Relaxed point defects in Li2SnN2 (I-42d)

Each is one defect in a periodic cell, named by the atoms that it adds and removes. Nearby atoms may have rearranged, and its site needn't be the most stable one. Unless it was free, the lattice is the bulk crystal's, which may come from another functional.

One N vacancy (Li32N31Sn16, net moment 1 μB), relaxed in r2SCAN:
79
Lattice="5.6539 5.6539 -7.3774 5.6539 5.6539 7.3774 5.6539 -5.6539 7.3774" pbc="T T T"
N 4.238 4.044 -4.617
Li 7.1 5.261 -4.611
Sn 8.47 2.813 -3.66
N 7.261 4.246 -2.763
Li 5.272 4.297 -2.801
Sn 8.472 5.655 -1.829
Li 4.345 2.517 -1.084
N 1.453 1.21 -0.892
N 7.007 1.199 -0.898
Li 9.883 2.437 -0.9
Li 7.076 3.214 -0.912
N 9.892 4.437 -0.916
N 7.054 6.891 -0.948
Li 9.881 8.093 -0.913
Sn 11.306 11.299 0.001
Sn 5.587 -0.005 0.142
Li 2.335 1.413 0.922
Li 8.059 1.413 0.922
N 10.093 1.413 0.922
N 6.892 4.296 0.931
Li 8.874 4.27 0.926
Li 8.077 7.067 0.922
N 10.09 7.067 0.922
Sn 5.587 2.832 1.702
Sn 11.306 2.835 1.843
Sn 11.31 8.477 1.851
Li 9.883 0.39 2.744
N 7.007 1.628 2.743
N 12.76 1.616 2.736
N 4.241 -1.638 2.795
Li 7.076 -0.387 2.757
N 9.891 4.045 2.762
N 4.241 4.077 2.794
Li 7.019 5.252 2.769
Li 12.737 5.258 2.768
Li 9.881 6.042 2.758
N 12.722 7.256 2.772
Li 4.345 0.31 2.928
Sn 8.446 2.835 3.654
Li 5.272 -1.47 4.645
N 7.261 -1.419 4.607
N 4.041 1.41 4.622
N 9.683 1.419 4.567
Li 11.698 1.439 4.59
Li 6.037 1.476 4.605
Li 5.259 4.242 4.606
N 7.251 4.248 4.609
Li 10.913 4.239 4.616
N 12.905 4.233 4.613
Li 11.691 7.005 4.617
N 9.695 7.071 4.6
Sn 8.47 0.014 5.505
Sn 8.495 5.637 5.52
Sn 14.1 5.646 5.568
N 9.895 -1.189 6.426
Li 9.883 2.422 6.433
N 9.895 4.404 6.427
Li 7.1 -2.434 6.455
N 7.068 1.225 6.45
Li 7.083 3.222 6.453
Li 12.673 3.229 6.453
N 15.545 4.436 6.46
Sn 5.656 0.004 7.37
Sn 11.312 0.017 7.367
N 6.875 -1.412 8.293
Li 8.878 -1.347 8.3
Li 8.087 1.413 8.3
N 10.079 1.413 8.3
N 6.875 4.239 8.307
Li 8.878 4.174 8.299
N 12.546 4.184 8.29
Li 14.528 4.211 8.295
Sn 11.312 2.81 9.232
Li 9.883 0.405 10.166
N 12.708 1.59 10.17
Sn 8.495 -2.81 11.079
Sn 14.126 2.826 11.051
N 9.683 1.408 12.032
Li 11.698 1.388 12.01
